Relaxed structures: PdSn on amorphous Al2O3

The learned potential PET-MAD made the oxide and the electrode by melting and quenching. DFT then relaxed the atoms toward forces of 0.1 eV/Å.

A periodic stack of oxide and electrode (Al58O87Pd29Sn29), relaxed in r2SCAN:
203
Lattice="10.5 0 0 0 10.5 0 0 0 28.4326" pbc="T T T"
O 8.749 1.911 0.179
O 0.657 6.219 0.301
Al 1.446 2.541 0.434
O 6.31 6.215 0.411
O 4.26 9.707 0.363
O 8.899 5.301 0.486
O 8.708 7.837 0.451
Al 8.295 9.646 0.559
Al 4.579 0.83 0.743
O 3.235 2.029 0.692
O 0.04 3.492 1.08
Al 4.976 5.31 1.104
O 1.661 8.96 1.112
O 0.817 1.012 1.422
O 3.365 5.941 1.42
Al 7.311 7.269 1.356
O 6.818 8.892 1.58
Al 10.313 5.15 1.669
Al 9.012 1.852 1.942
O 8.428 0.152 2.047
O 5.673 0.913 2.12
O 7.663 2.963 2.482
O 5.638 4.559 2.504
Al 1.842 9.014 2.83
O 0.995 5.747 2.883
Al 6.773 10.102 2.851
Al 2.682 6.039 3.029
O 7.255 6.538 2.957
Al 7.531 4.678 3.098
Al 0.833 0.816 3.219
Al 6.293 2.117 3.26
O 9.277 5.027 3.268
O 2.531 0.035 3.443
O 10.055 2.044 3.388
O 0.246 9.565 3.513
O 2.616 7.678 3.722
O 3.212 4.713 4.032
O 5.921 8.959 4.112
O 7.064 0.818 4.221
O 4.953 2.685 4.244
Al 5.037 4.483 4.185
Al 10.496 5.676 4.377
Al 6.475 7.271 4.357
O 6.898 4.262 4.716
O 5.132 6.193 4.802
Al 10.373 2.599 5.04
O 1.219 1.461 5.07
Al 2.468 0.265 5.226
O 0.311 7.234 5.183
Al 10.435 9.012 5.171
O 0.67 4.235 5.282
Al 2.309 7.722 5.557
Al 2.458 4.435 5.653
Al 5.191 9.562 5.672
O 4.123 0.508 5.779
O 7.466 7.355 5.778
O 1.597 9.333 5.849
Al 7.672 0.847 5.893
Al 4.752 2.194 5.946
O 8.863 2.294 5.889
O 9.063 9.797 5.943
O 4.05 8.273 6.109
Al 7.574 3.553 6.228
O 2.731 6.117 6.262
O 3.55 3.349 6.399
O 6.434 2.19 6.521
Al 4.492 6.571 6.46
O 6.631 9.977 6.604
Al 7.906 8.75 6.837
O 8.148 4.818 7.183
Al 7.343 6.312 7.421
O 5.624 6.148 7.613
O 8.063 7.72 8.19
Sn 3.842 9.881 9.982
Sn 7.848 0.483 10.085
Sn 10.115 6.807 10.32
Sn 6.278 7.689 10.826
Sn 9.206 3.396 10.887
Sn 3.305 3.841 10.979
Sn 2.484 7.126 10.976
Sn 0.921 9.881 11.262
Pd 8.719 8.784 11.533
Pd 7.978 5.78 11.586
Pd 5.842 10.114 11.76
Pd 0.891 5.012 12.024
Pd 3.213 1.094 12.07
Pd 4.583 6.059 12.186
Pd 8.06 1.271 12.588
Sn 0.97 2.447 12.714
Pd 0.802 7.763 13.066
Sn 6.342 4.42 13.288
Sn 3.959 8.725 13.309
Pd 8.981 3.814 13.514
Pd 6.718 7.624 13.535
Sn 5.409 1.54 13.576
Pd 3.523 3.56 13.663
Sn 9.45 9.745 13.844
Sn 9.221 6.396 13.92
Pd 1.71 10.221 14.09
Sn 2.047 5.761 14.316
Pd 10.108 1.644 14.833
Pd 7.012 10.172 14.751
Pd 4.744 5.963 14.964
Pd 7.323 2.499 15.283
Pd 4.267 10.397 15.533
Sn 2.392 1.853 15.601
Pd 7.448 5.385 15.746
Pd 2.794 7.926 15.719
Pd 8.683 8.01 15.923
Sn 5.819 8.134 16.061
Sn 0.636 9.323 16.403
Sn 5.292 3.679 16.486
Sn 9.608 3.9 16.456
Pd 2.839 4.496 16.509
Sn 8.458 0.534 16.937
Pd 0.628 6.247 16.865
Pd 5.929 1.146 17.357
Pd 0.5 1.534 17.454
Sn 3.66 6.647 17.903
Pd 3.258 2.108 18.171
Pd 7.386 3.603 18.229
Pd 7.123 9.033 18.233
Sn 6.837 6.261 18.332
Sn 4.282 9.796 18.322
Sn 1.346 4.041 18.611
Sn 9.556 7.597 18.613
Pd 1.82 8.551 18.574
Pd 9.798 10.162 19.085
Sn 5.412 2.475 19.575
Sn 9.436 2.467 19.586
Sn 1.712 0.515 19.756
O 1.966 5.737 20.725
O 4.763 4.357 21.025
O 9.644 6.993 21.052
O 5.712 1.365 21.414
Al 3.377 5.264 21.61
Al 0.589 6.237 21.678
Al 6.273 4.802 21.788
O 6.79 6.447 21.756
O 7.417 3.484 21.912
O 7.217 8.85 22
Al 8.302 7.422 22.051
Al 9.201 3.417 22.186
Al 6.408 10.4 22.187
O 10.427 4.723 22.553
O 4.099 6.686 22.57
Al 5.651 7.72 22.557
O 4.984 9.437 22.831
Al 6.061 2.44 22.852
O 1.22 7.172 23.104
O 2.62 4.65 23.159
O 7.168 1.01 23.381
O 5.773 4.231 23.502
O 9.266 2.793 23.81
O 8.897 7.123 23.752
Al 1.013 4.335 23.934
Al 2.715 6.367 23.899
O 4.672 1.794 23.953
O 6.229 7.219 24.17
Al 4.166 9.928 24.266
O 2.613 0.317 24.529
Al 8.287 1.629 24.589
Al 2.979 2.088 24.582
Al 5.628 5.581 24.577
Al 0.016 7.083 24.597
O 1.359 2.763 24.71
O 1.184 5.755 25.034
O 3.247 8.417 24.966
O 4.011 5.919 25.2
Al 7.785 7.165 25.204
O 0.274 8.828 25.197
Al 1.866 9.485 25.44
O 9.584 0.824 25.525
O 5.194 10.359 25.647
O 7.851 8.944 25.715
Al 5.293 1.63 25.777
O 7.04 1.921 25.84
O 6.859 5.633 25.888
Al 0.173 2.245 26.008
O 3.776 2.559 26.08
Al 9.439 9.645 26.113
O 9.364 6.862 26.224
Al 4.105 7.357 26.176
O 9.882 3.627 26.609
Al 6.357 9.417 26.611
O 5.553 7.933 26.823
O 1.988 9.687 27.158
O 1.021 1.559 27.417
Al 6.494 5.06 27.478
O 3.004 7.167 27.55
Al 7.198 1.814 27.686
O 5.356 1.779 27.799
Al 3.832 3.072 27.76
O 7.325 3.623 27.814
O 7.178 10.438 27.796
Al 9.626 6.653 27.938
O 9.791 9.813 27.853
O 4.822 4.528 27.955
Al 9.108 3.635 28.139
O 2.284 4.02 28.055
Al 2.28 5.743 28.335
Al 2.93 8.777 28.349
Al 0.848 10.463 28.369

A periodic stack of oxide and electrode (Al58O87Pd29Sn29), relaxed in r2SCAN:
203
Lattice="10.5 0 0 0 10.5 0 0 0 27.9797" pbc="T T T"
O 9.928 1.076 0.054
O 2.36 1.841 0.324
O 7.15 2.57 0.316
O 6.85 7.639 0.572
O 2.197 9.873 0.717
Al 2.177 8.036 0.777
Al 8.265 1.291 0.868
O 4.117 8.099 1.016
Al 0.318 10.026 0.975
O 5.128 3.74 1.128
Al 6.957 4.251 1.177
O 0.307 3.234 1.275
Al 1.425 4.719 1.329
O 2.245 6.433 1.576
Al 2.43 0.859 1.746
O 0.51 8.349 1.695
O 10.375 5.448 2.032
Al 7.194 7.321 2.317
O 8.653 0.713 2.437
O 6.654 5.661 2.355
O 0.85 0.543 2.482
O 7.98 3.685 2.506
Al 9.714 3.866 2.506
Al 4.163 3.397 2.567
O 2.652 4.302 2.716
Al 10.473 7.048 2.729
Al 4.478 8.296 2.725
O 3.693 1.632 2.82
O 6.183 8.56 3.126
Al 2.652 6.007 3.224
O 8.763 7.423 3.152
Al 9.978 1.04 3.499
O 4.116 6.835 3.687
O 3.634 9.536 3.671
O 10.059 2.796 3.889
Al 7.041 4.602 3.924
O 5.193 3.833 3.952
O 1.212 6.656 3.994
Al 4.174 0.666 4.221
O 8.96 5.183 4.579
O 5.909 0.535 4.692
Al 6.393 9.305 4.792
O 6.743 6.219 4.903
Al 8.445 6.896 4.925
O 9.883 0.21 5.069
O 7.465 3.259 5.172
Al 9.232 3.599 5.269
Al 5.078 6.67 5.26
O 7.869 8.677 5.423
Al 3.359 9.064 5.545
O 2.787 2.999 5.55
Al 4.335 3.844 5.558
O 5.053 8.428 5.654
O 3.377 0.328 5.798
Al 1.067 6.734 5.799
O 9.944 7.498 5.802
Al 6.613 1.853 5.854
Al 9.484 9.193 5.976
O 4.282 5.445 6.107
O 2.196 8.013 6.124
O 1.033 5.125 6.391
O 5.058 2.459 6.475
O 10.175 2.739 6.514
Al 9.528 1.095 6.705
Al 1.385 3.469 6.674
O 7.82 1.093 6.763
Al 3.394 1.749 6.917
O 9.989 10.043 7.454
O 2.098 2.406 7.866
Sn 8.322 5.819 9.534
Sn 0.011 9.447 9.499
Sn 3.642 0.595 9.64
Sn 0.362 4.372 9.876
Sn 2.717 6.396 10.127
Sn 5.168 8.583 10.354
Pd 7.923 8.572 10.384
Pd 0.027 7.05 10.555
Pd 5.977 6.023 10.656
Pd 6.216 0.526 10.916
Pd 2.394 8.942 10.929
Pd 1.109 0.933 10.974
Sn 5.953 3.143 10.994
Sn 8.824 0.802 11.243
Pd 3.694 4.473 11.692
Pd 3.687 1.604 12.102
Pd 9.704 4.945 12.344
Pd 10.37 9.233 12.312
Sn 1.353 3.152 12.516
Sn 7.931 6.995 12.509
Sn 4.37 6.794 12.851
Pd 4.705 9.493 12.915
Pd 6.407 4.743 13.127
Sn 0.94 6.997 13.082
Pd 7.668 9.653 13.056
Pd 6.155 1.633 13.542
Sn 2.236 10.262 13.512
Sn 8.424 2.928 13.637
Pd 10.354 1.065 13.731
Pd 2.432 5.171 14.164
Sn 4.319 3.318 14.256
Pd 6.213 7.589 14.547
Pd 2.967 7.89 14.867
Sn 9.559 9.178 14.872
Sn 10.365 4.7 15.142
Pd 1.734 2.638 15.272
Pd 3.976 0.865 15.358
Sn 6.422 10.167 15.381
Sn 6.465 5.258 15.727
Pd 0.404 7.201 15.962
Pd 7.396 2.761 16.248
Pd 1.452 10.107 16.176
Sn 10.02 1.572 16.421
Pd 7.985 8.004 16.678
Sn 2.739 5.92 16.789
Pd 4.193 3.714 16.92
Sn 3.856 9.202 17.014
Pd 8.716 5.306 17.176
Pd 5.224 6.884 17.448
Pd 7.939 0.297 17.637
Pd 0.897 3.964 17.632
Sn 2.473 1.607 17.836
Sn 5.476 1.458 17.875
Sn 10.186 9.177 18.003
Sn 6.195 4.583 18.62
Sn 8.864 3.157 18.725
Sn 0.154 6.314 18.681
Sn 6.545 8.825 18.748
Al 3.263 0.762 20.796
O 4.632 1.969 20.896
O 7.766 8.6 20.902
O 2.119 9.997 20.983
O 7.526 1.005 21.083
O 4.777 4.589 21.333
O 9.961 0.817 21.387
O 2.263 2.233 21.426
Al 8.912 2.266 21.439
O 9.998 3.673 21.519
O 4.746 10.134 21.59
Al 8.594 10.053 21.569
Al 5.878 1.029 21.686
Al 3.743 3.274 21.769
Al 0.732 10.23 21.919
Al 7.414 7.319 22.014
Al 1.08 3.369 22.119
O 5.585 7.332 22.074
O 7.368 5.491 22.322
O 10.058 8.951 22.269
O 2.332 4.59 22.425
Al 5.557 5.589 22.413
Al 4.684 8.753 22.636
O 8.351 2.691 23.187
O 6.081 1.534 23.337
O 8.21 10.247 23.329
Al 8.322 4.456 23.474
O 4 3.081 23.634
O 8.009 7.627 23.636
O 1.116 0.115 23.683
O 3.26 8.719 23.74
O 0.785 2.9 23.862
Al 3.278 4.662 23.889
Al 9.293 8.869 23.901
O 4.838 5.555 24.091
O 5.631 9.09 24.134
Al 7.734 1.251 24.168
O 9.692 5.07 24.441
Al 1.767 9.207 24.521
Al 0.473 1.402 24.705
Al 5.112 2.135 24.703
O 0.297 8.29 24.838
Al 6.958 8.273 24.91
Al 0.601 4.218 25
O 7.361 4.599 25.065
O 2.157 5.103 25.191
Al 4.217 9.574 25.161
O 4.048 0.858 25.308
O 9.348 0.998 25.272
O 6.639 1.276 25.65
Al 5.72 5.225 25.657
O 8.335 9.06 25.655
O 2.6 9.608 26.036
O 1.42 1.638 26.149
O 5.138 3.517 26.118
O 6.556 6.938 26.055
Al 8.828 4.788 26.152
O 10.216 3.685 26.487
Al 0.13 7.77 26.525
O 5.292 9.152 26.624
O 9.382 6.536 26.725
Al 9.061 10.392 26.677
Al 2.912 0.82 26.812
Al 2.658 5.717 26.822
O 4.389 6.17 26.874
Al 6.108 0.212 26.955
O 1.712 7.229 27.157
Al 7.779 6.793 27.347
O 10.239 9.236 27.404
Al 0.746 2.554 27.64
Al 5.198 7.648 27.601
O 4.772 1.086 27.736
Al 5.439 2.709 27.683
O 2.003 4.403 27.714
O 7.626 5.058 27.677
O 7.625 10.487 27.806

A periodic stack of oxide and electrode (Al58O87Pd29Sn29), relaxed in r2SCAN:
203
Lattice="10.5 0 0 0 10.5 0 0 0 28.3944" pbc="T T T"
O 9.25 8.4 0.072
O 7.023 0.096 0.278
O 1.536 0.707 0.272
O 9.194 1.962 0.447
O 6.669 7.45 0.451
Al 7.398 5.879 0.599
Al 7.572 8.916 0.65
Al 10.335 7.149 0.735
Al 0.218 1.466 1.122
Al 3.045 1.403 1.28
O 5.894 5.022 1.334
Al 4.335 6.016 1.292
Al 2.829 8.691 1.5
O 8.968 6.271 1.566
Al 8.021 0.946 1.681
O 1.326 7.594 1.732
O 4.059 2.745 1.98
O 6.916 2.185 2.171
O 4.118 7.618 2.215
O 3.151 10.327 2.232
O 1.513 2.114 2.298
Al 5.754 3.426 2.323
O 3.016 5.207 2.266
O 7.814 9.615 2.317
O 9.783 0.81 2.513
Al 1.846 6.328 3.016
Al 9.073 5.937 3.275
Al 3.294 3.619 3.36
O 0.316 5.545 3.469
Al 0.508 1.381 3.63
O 5.003 4.158 3.81
O 8.095 4.617 3.802
Al 7.691 8.927 3.902
Al 3.151 0.23 3.966
Al 4.413 7.763 4.044
O 8.898 7.547 4.104
O 6.279 7.914 4.238
O 2.505 7.373 4.289
O 3.502 1.91 4.392
O 1.427 0.089 4.479
O 0.008 2.689 4.627
O 2.263 4.394 4.652
O 4.159 9.473 4.653
Al 0.48 4.406 4.905
O 7.711 10.202 5.225
Al 5.195 4.803 5.42
O 4.665 6.511 5.384
O 6.222 2.421 5.53
Al 8.117 4.338 5.526
Al 4.538 2.139 5.842
O 9.625 5.417 5.777
Al 9.408 7.207 5.787
Al 6.301 7.147 5.923
Al 2.032 7.454 6.023
O 0.341 8.183 6.018
Al 7.48 1.402 6.117
O 6.753 5.344 6.095
Al 1.006 9.877 6.117
O 8.635 2.779 6.348
Al 10.368 2.305 6.431
O 4.129 3.794 6.465
Al 2.491 4.447 6.505
Al 4.21 9.613 6.469
O 7.955 7.789 6.613
O 0.974 3.612 6.727
O 2.539 9.053 6.676
O 0.087 0.649 6.776
O 4.273 0.77 6.825
O 5.64 8.637 6.849
Al 7.254 9.423 6.845
O 2.191 6.058 6.939
O 7.274 0.469 7.6
Sn 5.641 1.324 9.272
Pd 4.066 9.725 10.13
Sn 7.791 3.277 10.28
Pd 3.287 2.053 10.588
Sn 0.687 2.737 10.742
Sn 9.352 9.424 10.764
Pd 1.321 10.472 10.849
Sn 4.323 4.633 10.855
Pd 6.863 10.276 11.036
Sn 2.352 7.861 11.148
Sn 5.691 7.851 11.188
Pd 6.779 5.337 11.787
Pd 9.106 1.435 11.85
Pd 1.559 5.356 11.884
Pd 5.833 2.431 12.02
Sn 4.036 0.379 12.488
Sn 9.423 5.861 12.538
Pd 0.242 8.205 12.795
Pd 3.945 6.518 12.919
Pd 7.911 8.15 12.851
Sn 2.809 3.295 13.067
Sn 0.765 0.438 13.353
Pd 0.119 3.35 13.473
Sn 7.068 0.375 13.587
Sn 7.892 3.41 13.584
Pd 5.374 8.892 13.821
Pd 2.644 8.976 13.945
Pd 5.125 4.168 14.054
Sn 1.645 6.439 14.428
Sn 6.298 6.513 14.365
Pd 2.947 1.291 14.773
Pd 9.203 1.266 14.893
Sn 9.338 8.9 15.061
Pd 9.746 5.365 15.278
Pd 6.476 2.186 15.678
Pd 3.941 6.312 15.811
Pd 0.864 10.261 16.03
Sn 0.818 2.53 16.086
Pd 6.872 9.938 16.163
Sn 3.984 3.436 16.331
Sn 4.136 9.097 16.329
Pd 7.868 7.269 16.411
Sn 7.423 4.534 16.509
Pd 1.56 5.021 16.838
Pd 3.001 0.934 17.486
Sn 8.635 1.246 17.577
Sn 10.231 6.703 17.757
Pd 9.786 3.859 17.977
Pd 5.731 6.526 17.95
Sn 5.548 0.972 18.218
Pd 9.538 9.254 18.18
Sn 3.066 6.721 18.375
Sn 1.7 9.337 18.417
Pd 7.11 3.138 18.727
Sn 7.013 8.769 18.692
Sn 2.022 3.12 18.808
Sn 4.763 4.339 19.225
Sn 7.854 5.635 19.386
Al 9.403 9.675 20.8
O 10.395 0.678 21.246
O 0.594 8.824 21.259
O 8.046 0.367 21.488
O 3.818 6.703 21.471
Al 9.088 1.873 21.56
O 4.768 3.981 21.553
O 7.623 5.852 21.581
O 3.292 9.815 21.591
O 5.462 1.248 21.719
O 2.228 1.656 21.79
O 7.782 3.121 21.75
O 5.973 8.708 21.803
Al 1.422 10.34 21.827
Al 4.171 8.301 22.005
Al 3.784 0.935 22.138
Al 6.071 2.928 22.078
O 8.799 8.354 22.083
O 10.132 3.227 22.161
Al 7.265 7.47 22.221
Al 6.543 10.379 22.218
Al 3.768 5.214 22.337
Al 10.423 7.633 22.345
Al 8.784 4.621 22.453
O 10.178 5.875 22.464
Al 1.323 2.959 22.591
O 2.105 4.592 22.768
O 1.535 10.059 23.602
Al 0.968 5.662 23.695
O 1.13 7.429 23.686
O 3.937 8.1 23.758
O 3.814 1.143 23.896
O 6.051 2.897 23.858
O 6.793 7.298 23.937
O 4.469 5.385 23.967
O 6.325 10.479 23.962
O 8.372 4.827 24.147
O 1.274 2.395 24.263
Al 2.313 8.508 24.531
Al 2.241 0.792 24.683
Al 5.355 1.454 24.742
Al 5.107 6.963 24.661
Al 5.438 4.2 24.928
Al 7.701 6.148 25.012
O 0.79 5.057 25.352
Al 6.364 9.528 25.522
O 6.161 5.602 25.718
O 2.798 9.787 25.72
O 4.592 2.916 25.785
Al 1.041 3.222 25.84
O 2.659 7.126 25.913
O 9.074 6.796 25.989
O 5.232 8.177 26.039
O 7.909 9.252 26.146
O 5.589 0.463 26.223
O 2.023 1.566 26.355
Al 9.364 8.538 26.641
O 0.387 9.338 26.594
O 9.975 3.433 26.664
Al 9.849 5.3 26.674
Al 3.406 2.551 26.968
O 2.358 3.989 27.013
Al 2.176 5.79 27.031
Al 3.782 7.96 27.028
Al 1.8 10.174 27.178
O 6.92 2.591 27.369
Al 8.511 3.106 27.662
Al 5.981 1.211 27.757
O 8.368 4.911 27.831
O 0.548 6.104 27.832
O 3.625 6.399 28.088
O 4.165 1.535 28.204
O 2.967 9.036 28.182

A periodic stack of oxide and electrode (Al58O87Pd29Sn29), relaxed in r2SCAN:
203
Lattice="10.5 0 0 0 10.5 0 0 0 28.0141" pbc="T T T"
Al 3.976 1.738 0.09
O 8.455 5.561 0.138
O 7.789 0.049 0.397
Al 4.443 4.83 0.647
O 7.628 2.636 0.662
Al 7.19 6.739 0.788
O 4.883 3.07 0.893
O 5.427 6.217 0.936
O 2.719 4.984 1.141
O 4.131 0.404 1.259
O 3.28 8.192 1.256
Al 1.641 7.303 1.415
Al 2.473 9.87 1.43
O 0.196 6.096 1.453
Al 0.288 1.795 1.561
O 6.528 8.234 1.793
Al 6.44 2.87 1.881
Al 8.049 0.396 2.063
O 1.701 0.831 2.132
O 1.121 3.204 2.07
Al 4.83 7.715 2.1
O 1.005 8.849 2.17
O 7.948 6.377 2.453
O 9.413 1.441 2.616
O 6.513 1.164 2.667
Al 1.687 4.796 2.68
O 8.755 9.424 2.733
Al 4.908 0.426 2.856
Al 9.618 5.976 2.874
O 6.251 4.131 3.022
O 2.103 6.543 3.045
Al 7.728 8.06 3.108
Al 2.269 2.173 3.29
O 4.749 9.237 3.284
O 4.72 6.68 3.64
Al 10.406 8.932 3.605
O 2.843 3.855 3.732
O 0.112 4.876 3.82
O 3.844 1.407 3.866
O 9.469 7.409 4.011
Al 5.952 5.44 4.106
Al 9.865 1.333 4.316
O 1.04 1.815 4.534
Al 2.88 7.004 4.561
O 7.028 8.112 4.774
O 10.005 10.151 4.839
Al 5.372 8.826 4.908
O 1.395 8.227 5.098
O 8.527 1.893 5.295
O 7.378 5.563 5.303
Al 3.415 4.213 5.376
O 5.567 0.012 5.478
Al 0.549 4.893 5.542
O 5.065 4.766 5.555
O 2.275 5.583 5.609
Al 8.48 7.011 5.597
Al 4.232 1.366 5.668
O 3.883 8.16 5.653
Al 6.981 1.08 5.994
O 5.796 2.371 6.048
O 3.085 2.724 6.218
Al 6.599 4.019 6.238
O 2.762 0.333 6.274
Al 1.488 1.82 6.298
O 10.053 6.124 6.262
Al 2.53 9.114 6.313
O 0.381 3.405 6.434
Al 0.398 7.626 6.58
O 9.298 8.382 6.636
Al 9.386 10.159 6.575
O 10.472 1.043 7.035
Al 9.336 2.583 6.952
O 7.866 0.205 7.151
O 7.941 3.578 7.211
O 1.603 8.35 7.622
Sn 5.154 3.43 9.732
Sn 9.883 3.462 9.752
Sn 2.091 7.71 9.823
Sn 3.236 0.796 9.956
Pd 3.269 5.351 10.229
Sn 8.598 6.954 10.191
Pd 1.906 2.984 10.624
Pd 4.417 8.918 10.642
Sn 6.963 9.728 10.588
Pd 0.439 5.695 10.725
Pd 8.273 1.563 10.816
Pd 7.624 4.513 11.032
Sn 5.622 6.315 10.995
Pd 5.44 1.305 11.419
Pd 9.463 9.297 11.38
Pd 1.928 9.608 11.642
Sn 0.246 1.145 11.706
Pd 4.463 3.704 12.447
Pd 9.93 3.713 12.688
Sn 2.033 4.659 12.654
Pd 3.478 6.939 12.652
Sn 0.701 7.574 12.785
Pd 6.259 8.183 12.79
Pd 2.893 1.429 12.924
Pd 8.736 6.657 12.869
Sn 7.24 2.715 12.97
Sn 4.033 9.548 13.412
Pd 6.346 5.366 13.495
Sn 8.418 9.22 13.877
Pd 6.241 0.367 13.997
Pd 9.385 1.17 14.107
Sn 1.213 10.386 14.616
Pd 0.364 5.757 14.722
Sn 0.864 2.978 14.928
Sn 4.561 2.405 14.97
Pd 3.059 4.642 15.108
Sn 8.39 4.789 15.12
Sn 4.75 6.82 15.057
Pd 2.22 7.942 15.12
Pd 7.34 7.372 15.523
Pd 7.404 2.328 15.683
Pd 3.498 10.464 16.045
Pd 5.734 4.514 16.31
Sn 6.35 9.755 16.421
Sn 9.9 7.915 16.454
Sn 9.189 0.509 16.855
Pd 9.807 3.197 17.089
Sn 1.113 5.211 17.262
Pd 3.616 6.267 17.391
Sn 1.699 1.566 17.506
Pd 5.318 1.551 17.502
Pd 8.677 5.747 17.599
Sn 2.14 8.614 17.721
Sn 6.224 6.92 17.983
Sn 3.834 3.682 18.07
Sn 7.338 3.352 18.244
Sn 4.696 9.582 18.873
Sn 7.316 0.485 19.234
O 9.118 5.924 20.52
O 10.174 0.472 21.139
O 2.565 0.196 21.515
Al 9.825 7.172 21.492
Al 8.644 4.666 21.599
O 0.862 8.152 21.551
Al 0.948 9.966 21.638
O 7.449 1.631 21.72
O 9.775 3.279 21.884
O 6.947 4.328 21.934
Al 9.159 1.544 21.973
O 4.565 2.78 22.079
Al 3.16 1.654 22.201
Al 6.312 2.738 22.383
O 0.455 5.836 22.449
O 8.707 8.14 22.364
O 2.191 3.155 22.499
O 5.907 7.186 22.455
Al 0.689 4.027 22.668
Al 1.751 7.092 22.835
O 3.053 5.762 22.898
O 3.207 8.199 23.022
Al 3.734 4.115 23.072
Al 7.182 8.324 23.143
Al 6.833 5.76 23.216
O 8.605 5.451 23.292
Al 4.405 6.891 23.416
O 1.071 10.121 23.466
O 5.285 5.015 23.716
Al 2.816 9.773 23.677
O 6.661 9.834 23.723
O 3.641 0.842 23.786
O 9.106 1.033 23.759
O 6.237 2.088 24.15
Al 7.414 0.727 24.33
Al 10.051 5.919 24.285
O 0.325 4.246 24.373
O 7.134 7.171 24.545
O 0.83 7.26 24.504
Al 0.006 0.384 24.606
O 3.855 3.448 24.787
Al 4.598 1.859 24.866
O 4.519 6.776 25.264
O 2.763 9.173 25.397
O 0.676 1.783 25.532
Al 4.73 4.952 25.519
Al 10.432 3.386 25.828
O 9.401 5.811 25.937
Al 1.192 8.323 25.937
Al 6.13 7.274 25.982
O 0.235 9.857 26.043
O 7.682 0.487 26.09
O 8.726 3.15 26.309
O 6.362 5.242 26.289
O 4.444 1.069 26.484
Al 8.035 4.806 26.609
O 5.412 9.052 26.613
Al 3.839 9.819 26.616
Al 1.085 0.812 27.004
O 3.779 4.642 27.013
Al 7.07 9.579 27.149
O 0.627 4.386 27.17
O 7.347 7.794 27.285
Al 8.354 1.627 27.439
O 0.992 7.332 27.458
Al 10.224 5.963 27.626
O 2.334 2.268 27.687
Al 2.226 4.036 27.707
O 2.333 10.159 27.659
O 10.185 1.377 27.983
